Relaxed surfaces of Ti4Al2Te (P4/nmm)

Miller indices refer to the conventional cell with roughly a = 4.0 Å, c = 15.2 Å. A slab's termination, or an adsorbate's site, needn't be the most stable one. Unless it was free, the lattice is the bulk crystal's, which may come from another functional.

A (001) slab (8 Al, 4 Te and 16 Ti atoms), relaxed in r2SCAN:
28
Lattice="5.6481 0 0 0 5.6462 0 0 0 27.4957" pbc="T T F"
Te 4.236 0 7.528
Te 1.412 2.823 7.528
Ti 1.412 0 7.663
Ti 4.236 2.823 7.663
Ti 0 1.412 9.721
Ti 2.824 1.412 9.721
Ti 0 4.235 9.721
Ti 2.824 4.235 9.721
Al 1.412 0 11.727
Al 4.236 0 11.738
Al 1.412 2.823 11.738
Al 4.236 2.823 11.727
Ti 0 1.412 13.748
Ti 2.824 1.412 13.748
Ti 0 4.235 13.748
Ti 2.824 4.235 13.748
Al 1.412 0 15.757
Al 4.236 0 15.769
Al 1.412 2.823 15.769
Al 4.236 2.823 15.757
Ti 0 1.412 17.774
Ti 2.824 1.412 17.774
Ti 0 4.235 17.774
Ti 2.824 4.235 17.774
Ti 4.236 0 19.833
Ti 1.412 2.823 19.833
Te 1.412 0 19.968
Te 4.236 2.823 19.968

A (113) slab (40 Al, 20 Te and 80 Ti atoms), relaxed in r2SCAN:
140
Lattice="5.6481 0 0 0 34.8274 0 0 0 26.0809" pbc="T T F"
Te 4.236 3.882 7.013
Te 1.412 21.296 7.013
Ti 0 1.471 7.791
Ti 2.824 1.471 7.791
Ti 1.412 4.06 7.815
Al 4.236 16.408 7.818
Ti 0 18.885 7.791
Ti 2.824 18.885 7.791
Ti 4.236 21.474 7.815
Al 1.412 33.821 7.818
Al 1.412 16.423 7.88
Al 4.236 33.837 7.88
Ti 2.825 14.019 8.23
Ti 5.647 14.019 8.23
Ti 0.001 31.433 8.23
Ti 2.823 31.433 8.23
Al 1.412 11.496 8.288
Al 4.236 11.533 8.283
Al 1.412 28.947 8.283
Al 4.236 28.91 8.288
Te 1.412 6.785 8.442
Te 4.236 24.198 8.442
Ti 2.911 9.14 8.658
Ti 5.561 9.14 8.658
Ti 0.087 26.554 8.658
Ti 2.737 26.554 8.658
Ti 4.236 6.217 8.769
Ti 1.412 23.631 8.769
Ti 4.236 2.919 9.761
Ti 1.412 20.333 9.761
Te 1.412 2.496 9.981
Te 4.236 19.91 9.981
Ti 0.005 0.078 10.136
Ti 2.819 0.078 10.136
Ti 2.829 17.492 10.136
Ti 5.643 17.492 10.136
Al 1.412 15.071 10.377
Al 4.236 15.087 10.39
Al 1.412 32.5 10.39
Al 4.236 32.484 10.377
Ti 0.002 12.646 10.59
Ti 2.822 12.646 10.59
Ti 2.826 30.06 10.59
Ti 5.646 30.06 10.59
Al 1.412 10.196 10.789
Al 4.236 10.198 10.826
Al 1.412 27.611 10.826
Al 4.236 27.61 10.789
Ti 1.412 5.116 10.871
Ti 4.236 22.53 10.871
Ti 0.003 7.716 10.98
Ti 2.821 7.716 10.98
Ti 2.827 25.13 10.98
Ti 5.645 25.13 10.98
Te 4.236 5.238 11.317
Te 1.412 22.652 11.317
Te 4.236 1.161 12.341
Te 1.412 18.575 12.341
Ti 1.412 1.449 12.507
Ti 4.236 18.863 12.507
Ti 0.009 16.093 12.596
Ti 2.815 16.093 12.596
Ti 2.833 33.507 12.596
Ti 5.639 33.507 12.596
Al 1.412 13.687 12.85
Al 4.236 13.676 12.833
Al 1.412 31.089 12.833
Al 4.236 31.101 12.85
Ti 0.004 11.235 13.04
Ti 2.82 11.235 13.04
Ti 2.828 28.649 13.04
Ti 5.644 28.649 13.04
Al 1.412 8.783 13.231
Al 4.236 8.795 13.248
Al 1.412 26.208 13.248
Al 4.236 26.196 13.231
Ti 0.009 6.377 13.485
Ti 2.815 6.377 13.485
Ti 2.833 23.791 13.485
Ti 5.639 23.791 13.485
Ti 4.236 3.607 13.574
Ti 1.412 21.021 13.574
Te 1.412 3.895 13.74
Te 4.236 21.309 13.74
Te 4.236 17.232 14.764
Te 1.412 34.646 14.764
Ti 0.003 14.754 15.101
Ti 2.821 14.754 15.101
Ti 2.827 32.168 15.101
Ti 5.645 32.168 15.101
Ti 1.412 17.354 15.21
Ti 4.236 34.768 15.21
Al 1.412 12.274 15.292
Al 4.236 12.272 15.255
Al 1.412 29.686 15.255
Al 4.236 29.687 15.292
Ti 0.002 9.824 15.491
Ti 2.822 9.824 15.491
Ti 2.826 27.237 15.491
Ti 5.646 27.237 15.491
Al 1.412 7.4 15.704
Al 4.236 7.384 15.691
Al 1.412 24.797 15.691
Al 4.236 24.813 15.704
Ti 2.829 4.979 15.945
Ti 5.643 4.979 15.945
Ti 0.005 22.392 15.945
Ti 2.819 22.392 15.945
Te 4.236 2.56 16.1
Te 1.412 19.974 16.1
Ti 1.412 2.138 16.32
Ti 4.236 19.551 16.32
Ti 4.236 16.253 17.312
Ti 1.412 33.667 17.312
Ti 2.911 13.33 17.423
Ti 5.561 13.33 17.423
Ti 0.087 30.743 17.423
Ti 2.737 30.743 17.423
Te 1.412 15.685 17.639
Te 4.236 33.099 17.639
Al 4.236 10.937 17.798
Al 1.412 10.974 17.793
Al 1.412 28.35 17.798
Al 4.236 28.387 17.793
Ti 2.825 8.451 17.851
Ti 5.647 8.451 17.851
Ti 0.001 25.864 17.851
Ti 2.823 25.864 17.851
Al 1.412 6.047 18.201
Al 4.236 23.46 18.201
Ti 4.236 0.997 18.266
Ti 0 3.585 18.29
Ti 2.824 3.585 18.29
Al 4.236 6.062 18.263
Ti 1.412 18.41 18.266
Ti 0 20.999 18.29
Ti 2.824 20.999 18.29
Al 1.412 23.476 18.263
Te 1.412 1.174 19.068
Te 4.236 18.588 19.068

A (100) slab (24 Al, 12 Te and 48 Ti atoms), relaxed in r2SCAN:
84
Lattice="7.9863 0 0 0 15.2154 0 0 0 24.6828" pbc="T T F"
Te 0.994 6.102 7.112
Te 4.987 6.102 7.112
Al 1.002 1.94 7.362
Al 4.995 1.94 7.362
Ti 2.994 3.983 7.376
Ti 6.987 3.983 7.376
Ti 2.992 11.124 7.385
Ti 6.985 11.124 7.385
Al 0.995 13.095 7.371
Al 4.988 13.095 7.371
Ti 3.009 15.131 7.368
Ti 7.002 15.131 7.368
Ti 0.989 8.933 7.552
Ti 4.982 8.933 7.552
Ti 2.99 6.359 9.238
Ti 6.983 6.359 9.238
Al 3.002 1.976 9.29
Al 6.996 1.976 9.29
Ti 0.998 4.027 9.26
Ti 4.991 4.027 9.26
Al 3.006 13.145 9.332
Al 6.999 13.145 9.332
Ti 1.007 15.134 9.34
Ti 5 15.134 9.34
Te 2.999 9.156 9.443
Te 6.992 9.156 9.443
Ti 1.009 11.169 9.412
Ti 5.002 11.169 9.412
Al 0.996 1.995 11.278
Al 4.99 1.995 11.278
Ti 2.995 4.015 11.254
Ti 6.989 4.015 11.254
Te 0.992 6.056 11.283
Te 4.985 6.056 11.283
Ti 2.994 15.185 11.347
Ti 6.987 15.185 11.347
Ti 1.018 8.809 11.397
Ti 5.011 8.809 11.397
Ti 2.999 11.187 11.431
Ti 6.993 11.187 11.431
Al 0.999 13.164 11.393
Al 4.992 13.164 11.393
Ti 1.004 0.031 13.335
Ti 4.997 0.031 13.335
Al 2.998 2.051 13.29
Al 6.991 2.051 13.29
Ti 0.998 4.029 13.252
Ti 4.991 4.029 13.252
Ti 2.979 6.406 13.286
Ti 6.972 6.406 13.286
Te 3.005 9.159 13.4
Te 6.998 9.159 13.4
Ti 1.002 11.2 13.428
Ti 4.995 11.2 13.428
Al 3.001 13.22 13.404
Al 6.994 13.22 13.404
Te 0.998 6.059 15.24
Te 4.991 6.059 15.24
Ti 2.99 0.081 15.343
Ti 6.983 0.081 15.343
Ti 2.988 4.047 15.271
Ti 6.982 4.047 15.271
Al 0.991 2.071 15.351
Al 4.984 2.071 15.351
Ti 1.007 8.857 15.445
Ti 5.001 8.857 15.445
Ti 2.999 11.188 15.423
Ti 6.992 11.188 15.423
Al 0.995 13.24 15.393
Al 4.988 13.24 15.393
Ti 3.009 6.282 17.131
Ti 7.002 6.282 17.131
Ti 0.988 0.085 17.315
Ti 4.982 0.085 17.315
Al 3.003 2.12 17.312
Al 6.996 2.12 17.312
Ti 1.005 4.092 17.298
Ti 4.998 4.092 17.298
Ti 1.003 11.233 17.306
Ti 4.997 11.233 17.306
Al 2.995 13.276 17.321
Al 6.988 13.276 17.321
Te 3.003 9.114 17.57
Te 6.996 9.114 17.57

A (112) slab (16 Al, 8 Te and 32 Ti atoms, net moment 2.3 μB), relaxed in r2SCAN with the first 22 atoms held:
56
Lattice="5.6481 0 0 0 16.2292 0 0 0 25.1305" pbc="T T F"
Ti 0 2.298 10.614
Ti 2.824 2.298 10.614
Ti 4.236 7.285 10.959
Te 1.412 7.61 11.08
Al 1.412 16.146 11.236
Al 4.236 16.165 11.243
Ti 0 13.774 11.862
Ti 2.824 13.774 11.862
Al 1.412 11.402 12.487
Al 4.236 11.383 12.48
Te 1.412 3.709 12.643
Ti 4.236 4.034 12.764
Ti 0 9.02 13.109
Ti 2.824 9.02 13.109
Ti 0 1.316 13.261
Ti 2.824 1.316 13.261
Ti 1.412 6.302 13.606
Te 4.236 6.627 13.727
Al 1.412 15.183 13.89
Al 4.236 15.164 13.883
Ti 0 12.792 14.508
Ti 2.824 12.792 14.508
Te 1.412 5.642 7.015
Ti 4.236 5.886 7.754
Ti 0.136 10.959 7.946
Ti 2.688 10.959 7.946
Ti 2.825 3.344 8.097
Ti 5.647 3.344 8.097
Te 4.236 8.624 8.239
Ti 1.412 8.201 8.412
Al 4.236 0.869 8.491
Al 1.412 0.878 8.561
Ti 2.838 14.757 9.253
Ti 5.635 14.757 9.253
Al 4.236 12.367 9.809
Ti 1.412 5.06 9.867
Al 1.412 12.392 9.865
Te 4.236 4.667 10.126
Ti 2.827 9.984 10.452
Ti 5.645 9.984 10.452
Al 1.412 10.382 15.099
Al 4.236 10.394 15.116
Ti 1.412 3.067 15.295
Te 4.236 2.676 15.501
Ti 0.095 0.334 15.833
Ti 2.729 0.334 15.833
Ti 0.007 8.02 15.764
Ti 2.817 8.02 15.764
Ti 4.236 5.378 16.109
Te 1.412 5.644 16.545
Al 1.412 14.267 16.608
Al 4.236 14.302 16.578
Ti 2.825 11.826 17.044
Ti 5.647 11.826 17.044
Al 1.412 9.52 17.664
Al 4.236 9.459 17.66

A (112) slab (32 Al, 16 Te and 64 Ti atoms), relaxed in r2SCAN with the first 44 atoms held:
112
Lattice="5.6481 0 0 0 32.4584 0 0 0 25.2869" pbc="T T F"
Te 1.412 3.709 10.779
Te 1.412 19.938 10.779
Ti 4.236 4.034 10.899
Ti 4.236 20.263 10.899
Ti 0 9.02 11.244
Ti 2.824 9.02 11.244
Ti 0 25.25 11.244
Ti 2.824 25.25 11.244
Ti 0 1.316 11.396
Ti 2.824 1.316 11.396
Ti 0 17.545 11.396
Ti 2.824 17.545 11.396
Ti 1.412 6.302 11.741
Ti 1.412 22.532 11.741
Te 4.236 6.627 11.862
Te 4.236 22.857 11.862
Al 1.412 15.183 12.025
Al 4.236 15.164 12.018
Al 1.412 31.412 12.025
Al 4.236 31.393 12.018
Ti 0 12.792 12.643
Ti 2.824 12.792 12.643
Ti 0 29.021 12.643
Ti 2.824 29.021 12.643
Al 1.412 10.401 13.262
Al 4.236 10.42 13.269
Al 1.412 26.63 13.262
Al 4.236 26.649 13.269
Te 4.236 2.727 13.425
Te 4.236 18.956 13.425
Ti 1.412 3.052 13.546
Ti 1.412 19.281 13.546
Ti 0 8.038 13.891
Ti 2.824 8.038 13.891
Ti 0 24.267 13.891
Ti 2.824 24.267 13.891
Ti 0 0.334 14.043
Ti 2.824 0.334 14.043
Ti 0 16.563 14.043
Ti 2.824 16.563 14.043
Ti 4.236 5.32 14.388
Ti 4.236 21.549 14.388
Te 1.412 5.645 14.508
Te 1.412 21.874 14.508
Ti 0.018 30.919 7.506
Ti 2.806 30.919 7.506
Te 4.236 4.653 7.915
Te 4.236 20.854 7.896
Al 1.412 28.501 7.946
Al 4.236 28.553 7.903
Al 1.412 12.308 8.066
Al 4.236 12.365 8.068
Ti 1.412 4.947 8.423
Ti 1.412 21.159 8.411
Ti 2.911 10.063 8.685
Ti 5.562 10.063 8.685
Ti 2.925 26.237 8.685
Ti 5.547 26.237 8.685
Ti 2.838 2.326 8.832
Ti 5.634 2.326 8.832
Ti 2.839 18.524 8.866
Ti 5.633 18.524 8.866
Te 1.412 7.687 8.981
Te 1.412 23.887 8.981
Ti 4.236 7.254 9.198
Ti 4.236 23.454 9.195
Al 1.412 16.12 9.259
Al 4.236 16.127 9.311
Al 1.412 32.41 9.353
Al 4.236 32.411 9.361
Ti 0.01 13.776 9.994
Ti 2.814 13.776 9.994
Ti 0.003 30.022 9.994
Ti 2.821 30.022 9.994
Al 1.412 11.4 10.631
Al 1.412 27.625 10.607
Al 4.236 27.638 10.641
Al 4.236 11.41 10.666
Al 4.236 14.175 14.646
Al 4.236 30.402 14.621
Al 1.412 14.187 14.68
Al 1.412 30.412 14.656
Ti 0.003 11.79 15.293
Ti 2.821 11.79 15.293
Ti 0.01 28.036 15.293
Ti 2.814 28.036 15.293
Al 1.412 9.403 15.934
Al 4.236 9.401 15.926
Al 1.412 25.693 16.028
Al 4.236 25.685 15.976
Ti 4.236 2.1 16.089
Ti 4.236 18.358 16.092
Te 1.412 1.667 16.306
Te 1.412 17.925 16.305
Ti 2.839 23.289 16.421
Ti 5.633 23.289 16.421
Ti 2.838 7.028 16.455
Ti 5.634 7.028 16.455
Ti 2.925 15.575 16.603
Ti 5.548 15.575 16.603
Ti 2.91 31.749 16.602
Ti 5.562 31.749 16.602
Ti 1.412 4.407 16.864
Ti 1.412 20.653 16.876
Al 4.236 29.448 17.219
Al 1.412 29.504 17.22
Al 1.412 13.311 17.341
Te 4.236 4.701 17.372
Al 4.236 13.26 17.384
Te 4.236 20.959 17.391
Ti 0.018 10.893 17.781
Ti 2.806 10.893 17.781

A (101) slab (24 Al, 12 Te and 48 Ti atoms), relaxed in r2SCAN:
84
Lattice="7.9863 0 0 -3.9945 15.7306 0 0 0 27.4279" pbc="T T F"
Te -1 8.229 7.138
Te 2.993 8.229 7.138
Ti 0.991 10.174 7.911
Ti 4.984 10.174 7.911
Al -1.004 12.089 8.45
Al 2.989 12.089 8.45
Ti -2.996 14.001 8.953
Ti 0.997 14.001 8.953
Ti 0.991 7.472 9.076
Ti 4.984 7.472 9.076
Al 2.985 0.245 9.428
Al 6.978 0.245 9.428
Ti -1.004 9.547 9.74
Ti 2.989 9.547 9.74
Ti 0.953 2.174 9.912
Ti 4.946 2.174 9.912
Al 0.998 11.547 10.306
Al 4.991 11.547 10.306
Ti -0.968 4.252 10.585
Ti 3.025 4.252 10.585
Ti -0.999 13.548 10.869
Ti 2.994 13.548 10.869
Te -0.996 7 11.127
Te 2.997 7 11.127
Al -2.998 15.46 11.332
Al 0.996 15.46 11.332
Ti 0.998 9.033 11.644
Ti 4.992 9.033 11.644
Ti 2.997 1.599 11.887
Ti 6.99 1.599 11.887
Al -0.998 11.021 12.184
Al 2.995 11.021 12.184
Te 1.005 3.544 12.398
Te 4.998 3.544 12.398
Ti -2.998 12.978 12.778
Ti 0.995 12.978 12.778
Ti 1.005 6.218 13.058
Ti 4.999 6.218 13.058
Al -0.997 14.922 13.328
Al 2.996 14.922 13.328
Ti -0.996 8.536 13.563
Ti 2.997 8.536 13.563
Ti 1.002 1.113 13.865
Ti 4.996 1.113 13.865
Al 1.003 10.457 14.1
Al 4.996 10.457 14.1
Ti 2.994 3.43 14.37
Ti 6.988 3.43 14.37
Ti -0.99 12.402 14.65
Ti 3.003 12.402 14.65
Te -0.998 6.105 15.03
Te 2.995 6.105 15.03
Al -2.989 14.358 15.244
Al 1.004 14.358 15.244
Ti 1.003 8.05 15.541
Ti 4.996 8.05 15.541
Ti 3.001 0.616 15.784
Ti 6.994 0.616 15.784
Al -0.99 9.92 16.096
Al 3.003 9.92 16.096
Te 1.003 2.649 16.301
Te 4.996 2.649 16.301
Ti -2.988 11.832 16.559
Ti 1.005 11.832 16.559
Ti 0.975 5.397 16.843
Ti 4.968 5.397 16.843
Al -0.992 13.832 17.122
Al 3.001 13.832 17.122
Ti -0.946 7.475 17.516
Ti 3.047 7.475 17.516
Ti 1.011 0.102 17.688
Ti 5.004 0.102 17.688
Al 1.015 9.404 17.999
Al 5.008 9.404 17.999
Ti 3.009 2.177 18.352
Ti 7.002 2.177 18.352
Ti -0.992 11.378 18.475
Ti 3.001 11.378 18.475
Al -2.983 13.29 18.978
Al 1.01 13.29 18.978
Ti -0.986 15.206 19.516
Ti 3.007 15.206 19.516
Te 1.006 1.42 20.29
Te 5 1.42 20.29

A (312) slab (40 Al, 20 Te and 80 Ti atoms, net moment 0.1 μB), relaxed in r2SCAN with the first 60 atoms held:
140
Lattice="12.6287 0 0 -5.0521 15.4235 0 0 0 28.6203" pbc="T T F"
Ti 5.682 0.827 11.674
Ti 11.996 0.827 11.674
Al 1.261 2.929 11.965
Al 7.576 2.909 11.968
Te 5.05 10.178 12.042
Ti -1.265 9.836 12.098
Ti 3.155 5.002 12.261
Ti 9.47 5.002 12.261
Ti 0.629 12.282 12.332
Ti 6.944 12.282 12.332
Ti 5.05 7.448 12.495
Te -1.265 7.106 12.551
Al -3.791 14.375 12.625
Al 2.524 14.355 12.628
Ti 3.155 1.034 12.919
Ti 9.47 1.034 12.919
Al 5.05 3.136 13.21
Al 11.364 3.116 13.214
Ti 2.524 10.042 13.344
Te 8.838 10.384 13.287
Ti 0.629 5.209 13.506
Ti 6.944 5.209 13.506
Ti -1.897 12.489 13.578
Ti 4.418 12.489 13.578
Ti 8.838 7.655 13.74
Te 2.524 7.313 13.797
Al -0.003 14.581 13.871
Al 6.312 14.561 13.874
Ti 0.629 1.24 14.165
Ti 6.944 1.24 14.165
Al 2.524 3.323 14.459
Al 8.838 3.343 14.456
Te -0.003 10.591 14.533
Ti 6.312 10.249 14.59
Ti 4.418 5.415 14.752
Ti 10.732 5.415 14.752
Ti 1.892 12.695 14.823
Ti 8.206 12.695 14.823
Te 6.312 7.52 15.042
Ti -0.003 7.862 14.986
Al -2.529 14.768 15.119
Al 3.786 14.788 15.116
Ti 4.418 1.447 15.41
Ti 10.732 1.447 15.41
Al -0.003 3.549 15.701
Al 6.312 3.53 15.705
Ti -2.529 10.456 15.835
Te 3.786 10.798 15.778
Ti 1.892 5.622 15.997
Ti 8.206 5.622 15.997
Ti -0.634 12.902 16.069
Ti 5.68 12.902 16.069
Ti 3.786 8.069 16.231
Te -2.529 7.727 16.288
Al 1.26 14.975 16.365
Al 7.574 14.995 16.362
Ti 1.892 1.654 16.656
Ti 8.206 1.654 16.656
Al 3.786 3.756 16.947
Al 10.1 3.736 16.95
Ti 4.65 11.536 7.536
Al 6.467 13.661 7.751
Ti 0.803 0.226 8.087
Te 6.459 9.468 8.09
Al 2.612 2.465 8.329
Ti 4.661 4.394 8.619
Ti 2.209 11.682 8.673
Ti 8.253 11.67 8.667
Al 3.893 13.859 8.868
Ti 6.318 6.797 8.989
Al -2.495 13.752 8.954
Ti 4.396 0.443 9.213
Ti 10.867 0.454 9.242
Al 0.056 2.595 9.424
Te -2.438 9.668 9.427
Al 6.328 2.504 9.53
Ti 3.967 9.61 9.563
Ti 8.144 4.613 9.783
Ti 1.848 4.624 9.887
Te 3.685 6.753 9.873
Ti 5.767 11.841 9.85
Ti -0.67 11.891 9.856
Ti 10.096 6.859 10.108
Al 1.266 13.96 10.076
Al 7.643 13.953 10.174
Ti 8.201 0.64 10.431
Ti 1.936 0.66 10.443
Al 3.816 2.749 10.721
Al 10.084 2.751 10.683
Te 1.261 9.916 10.683
Ti 7.578 9.652 10.793
Ti -0.641 4.819 10.959
Ti 5.664 4.863 11.059
Ti -3.145 12.023 11.103
Ti 3.187 12.088 11.099
Ti 1.268 7.152 11.308
Te 7.596 6.926 11.373
Al -1.26 14.139 11.384
Al 5.067 14.187 11.365
Te 7.54 10.989 16.967
Ti 5.666 5.876 17.247
Ti -0.651 5.795 17.268
Ti -3.19 13.078 17.253
Te 1.253 7.879 17.443
Ti 3.216 13.127 17.356
Ti 7.44 8.289 17.526
Ti 1.442 10.656 17.513
Al -1.265 15.157 17.613
Al 5.074 15.186 17.632
Ti -0.601 1.845 17.916
Ti 5.664 1.861 17.871
Al 7.531 3.965 18.168
Ti 5.054 10.854 18.22
Te -1.276 11.188 18.17
Al 1.279 3.921 18.271
Ti 3.168 5.998 18.494
Ti 9.412 6.028 18.46
Ti 6.922 13.284 18.533
Ti 0.742 13.221 18.566
Ti -1.129 8.492 18.838
Al -3.777 15.341 18.822
Al 2.511 15.379 18.89
Te 4.942 8.155 18.986
Ti 3.213 2.02 19.123
Ti 9.383 2.067 19.08
Al 5.054 4.147 19.397
Ti 8.842 11.212 19.36
Al -1.304 4.078 19.454
Ti 0.555 6.274 19.644
Ti 6.976 6.231 19.672
Ti 2.24 8.938 19.695
Ti -1.919 13.463 19.693
Te 2.938 11.707 19.813
Al 5.035 0.055 20.001
Te 8.781 8.474 20.105
Ti 0.358 10.865 20.244
Ti 6.845 2.272 20.257
Al 8.78 4.276 20.587
Ti -2.009 6.454 20.731
Te 0.079 8.373 21.494

A (312) slab (40 Al, 20 Te and 80 Ti atoms, net moment 5.8 μB), relaxed in r2SCAN:
140
Lattice="12.6287 0 0 -5.0521 15.4235 0 0 0 27.1557" pbc="T T F"
Ti 9.725 0.006 7.559
Al 11.549 2.148 7.692
Te 2.425 9.407 7.651
Al 5.105 2.047 7.791
Ti 0.877 4.107 8.01
Te 8.837 6.18 7.99
Ti 6.922 4.096 8.076
Ti 9.15 8.945 8.183
Ti -1.647 11.31 8.214
Ti 4.497 11.442 8.216
Ti 2.541 6.636 8.393
Al 6.376 13.505 8.396
Al 0.048 13.59 8.396
Ti 7.021 0.184 8.64
Ti 0.659 0.177 8.659
Te 6.415 9.479 8.659
Al 8.852 2.264 8.847
Al 2.556 2.239 8.944
Ti 10.7 4.319 9.134
Ti 4.381 4.388 9.077
Te -0.113 6.447 9.137
Ti -0.06 9.225 9.188
Ti 1.87 11.717 9.204
Ti 8.253 11.622 9.259
Ti 6.361 6.726 9.41
Al -2.521 13.713 9.52
Al 3.858 13.729 9.565
Ti 10.803 0.457 9.848
Ti 4.366 0.375 9.859
Al 0.049 2.514 10.13
Al 6.304 2.457 10.167
Ti 3.948 9.462 10.206
Ti 8.237 4.539 10.386
Ti 1.872 4.672 10.433
Ti 10.168 7.051 10.511
Te -2.483 9.817 10.473
Ti 5.763 11.736 10.546
Ti -0.593 11.892 10.578
Te 3.845 6.731 10.776
Al 7.577 13.885 10.82
Al 1.276 13.958 10.813
Ti 1.869 0.544 11.126
Ti 8.237 0.573 11.102
Al 3.784 2.686 11.359
Al 10.115 2.723 11.355
Ti 7.453 9.606 11.363
Te 1.38 9.98 11.402
Ti -0.672 4.84 11.586
Ti 5.71 4.767 11.589
Ti 1.11 7.214 11.663
Ti 3.213 12.078 11.694
Ti -3.189 12.121 11.798
Te 7.634 6.876 11.88
Al 5.08 14.131 12.043
Al -1.254 14.141 12.075
Ti 5.686 0.809 12.347
Ti 11.999 0.809 12.356
Al 1.272 2.948 12.591
Al 7.577 2.898 12.604
Ti -1.034 9.839 12.79
Te 5.06 10.148 12.804
Ti 3.205 5.008 12.913
Ti 9.465 4.995 12.897
Ti 0.685 12.255 13.042
Ti 5.189 7.422 13.146
Ti 6.929 12.269 13.08
Te -1.279 7.137 13.218
Al -3.805 14.348 13.342
Al 2.532 14.343 13.31
Ti 3.146 1.029 13.599
Ti 9.479 1.038 13.557
Al 5.041 3.148 13.845
Al 11.378 3.143 13.814
Te 8.852 10.354 13.937
Ti 2.384 10.069 14.009
Ti 0.644 5.222 14.076
Ti 6.888 5.235 14.114
Ti 4.368 12.483 14.242
Ti -1.892 12.495 14.259
Te 2.513 7.343 14.351
Ti 8.607 7.652 14.366
Al 6.301 14.543 14.565
Al -0.004 14.593 14.552
Ti 0.626 1.258 14.8
Ti 6.939 1.258 14.809
Al 8.827 3.35 15.08
Al 2.493 3.36 15.113
Te -0.061 10.614 15.276
Ti 10.762 5.37 15.358
Ti 4.361 5.413 15.462
Ti 6.463 10.277 15.492
Ti 1.863 12.724 15.567
Ti 8.245 12.65 15.57
Te 6.193 7.511 15.753
Ti 0.12 7.885 15.793
Al -2.542 14.768 15.8
Al 3.79 14.805 15.796
Ti 10.756 1.523 16.03
Ti 4.388 1.495 16.054
Al 6.297 3.533 16.343
Al -0.004 3.606 16.335
Te 3.728 10.76 16.38
Ti 8.166 5.598 16.578
Ti 1.81 5.755 16.61
Ti -2.595 10.44 16.644
Te 10.056 7.674 16.683
Ti 5.701 12.819 16.723
Ti -0.664 12.951 16.77
Ti 3.625 8.029 16.95
Al 1.269 15.034 16.989
Al 7.524 14.976 17.026
Ti 1.823 1.61 17.308
Ti 8.259 1.693 17.297
Al 3.715 3.762 17.59
Al 10.095 3.778 17.635
Ti 1.212 10.765 17.746
Ti -0.68 5.869 17.896
Ti 5.703 5.774 17.951
Ti 7.633 8.266 17.967
Te 7.686 11.043 18.018
Ti -3.126 13.171 18.021
Ti 3.192 13.103 18.079
Al 5.017 15.251 18.212
Al -1.279 15.226 18.309
Ti 5.605 1.883 18.516
Ti 11.967 1.89 18.497
Te 1.158 8.012 18.497
Al 7.526 3.901 18.759
Al 1.197 3.985 18.76
Ti 5.032 10.855 18.763
Ti 3.076 6.049 18.94
Ti 9.22 6.181 18.941
Ti -1.577 8.545 18.972
Ti 0.651 13.395 19.08
Ti 6.697 13.383 19.146
Te -1.264 11.311 19.166
Al 7.52 0.021 19.365
Te 5.148 8.084 19.505
Al -3.976 15.343 19.464
Ti 2.901 2.061 19.597

A (111) slab (32 Al, 16 Te and 64 Ti atoms, net moment 3 μB), relaxed in r2SCAN with the first 44 atoms held:
112
Lattice="5.6481 0 0 0 30.9502 0 0 0 25.8029" pbc="T T F"
Ti 0 14.188 10.86
Ti 2.824 14.188 10.86
Ti 0 29.663 10.86
Ti 2.824 29.663 10.86
Ti 1.412 7.64 11.08
Te 4.236 7.98 11.144
Ti 4.236 23.115 11.08
Te 1.412 23.456 11.144
Ti 0 2.668 11.593
Ti 2.824 2.668 11.593
Ti 0 18.143 11.593
Ti 2.824 18.143 11.593
Al 1.412 11.938 11.878
Al 4.236 11.957 11.881
Al 1.412 27.432 11.881
Al 4.236 27.413 11.878
Al 1.412 0.447 12.617
Al 4.236 0.428 12.613
Al 1.412 15.903 12.613
Al 4.236 15.922 12.617
Ti 0 9.717 12.901
Ti 2.824 9.717 12.901
Ti 0 25.192 12.901
Ti 2.824 25.192 12.901
Te 4.236 4.405 13.351
Ti 1.412 4.745 13.415
Te 1.412 19.88 13.351
Ti 4.236 20.221 13.415
Ti 0 13.673 13.635
Ti 2.824 13.673 13.635
Ti 0 29.148 13.635
Ti 2.824 29.148 13.635
Ti 4.236 7.125 13.856
Te 1.412 7.465 13.919
Ti 1.412 22.6 13.856
Te 4.236 22.94 13.919
Ti 0 2.153 14.369
Ti 2.824 2.153 14.369
Ti 0 17.628 14.369
Ti 2.824 17.628 14.369
Al 1.412 11.442 14.657
Al 4.236 11.423 14.653
Al 1.412 26.898 14.653
Al 4.236 26.917 14.657
Te 4.236 5.365 7.438
Te 1.412 20.73 7.374
Ti 2.903 10.73 7.499
Ti 5.569 10.73 7.499
Ti 1.412 5.693 8.138
Ti 4.236 21.173 8.141
Te 1.412 8.457 8.207
Ti 0.011 14.674 8.221
Ti 2.813 14.674 8.221
Te 4.236 24.018 8.228
Ti 0 30.148 8.277
Ti 2.824 30.148 8.277
Ti 4.236 8.109 8.418
Ti 1.412 23.356 8.461
Ti 2.846 3.286 8.891
Ti 5.626 3.286 8.891
Ti 0 18.741 8.885
Ti 2.825 18.741 8.885
Al 1.412 12.456 9.103
Al 1.412 27.833 9.064
Al 4.236 27.869 9.093
Al 4.236 12.462 9.15
Al 1.412 0.993 9.816
Al 4.236 1 9.835
Al 1.412 16.471 9.828
Al 4.236 16.455 9.812
Ti 0.014 10.197 10.122
Ti 2.81 10.197 10.122
Ti 2.839 25.678 10.103
Ti 5.633 25.678 10.103
Ti 4.236 5.265 10.337
Ti 1.412 20.784 10.283
Te 1.412 4.917 10.694
Te 4.236 20.387 10.695
Al 1.412 15.378 15.341
Al 4.236 30.861 15.34
Al 4.236 15.391 15.374
Al 1.412 30.878 15.372
Ti 2.828 9.225 15.724
Ti 5.644 9.225 15.724
Ti 0.017 24.641 15.666
Ti 2.807 24.641 15.666
Ti 4.236 4.209 16.076
Ti 1.412 19.623 16.089
Te 1.412 3.846 16.358
Ti 2.825 13.162 16.399
Ti 5.647 13.162 16.399
Te 4.236 19.323 16.377
Ti 0.009 28.668 16.39
Ti 2.815 28.668 16.39
Ti 1.412 6.62 16.471
Ti 4.236 22.18 16.535
Te 1.412 22.32 16.825
Te 4.236 6.979 16.863
Ti 2.911 1.563 17.071
Ti 5.561 1.563 17.071
Ti 0.077 17.008 17.079
Ti 2.747 17.008 17.079
Al 1.412 10.933 17.341
Al 4.236 10.985 17.334
Al 1.412 26.493 17.451
Al 4.236 26.504 17.454
Al 1.412 14.871 18.077
Al 4.236 14.909 18.064
Al 1.412 30.414 18.058
Al 4.236 30.357 18.066
Ti 2.898 24.215 18.246
Ti 5.574 24.215 18.246
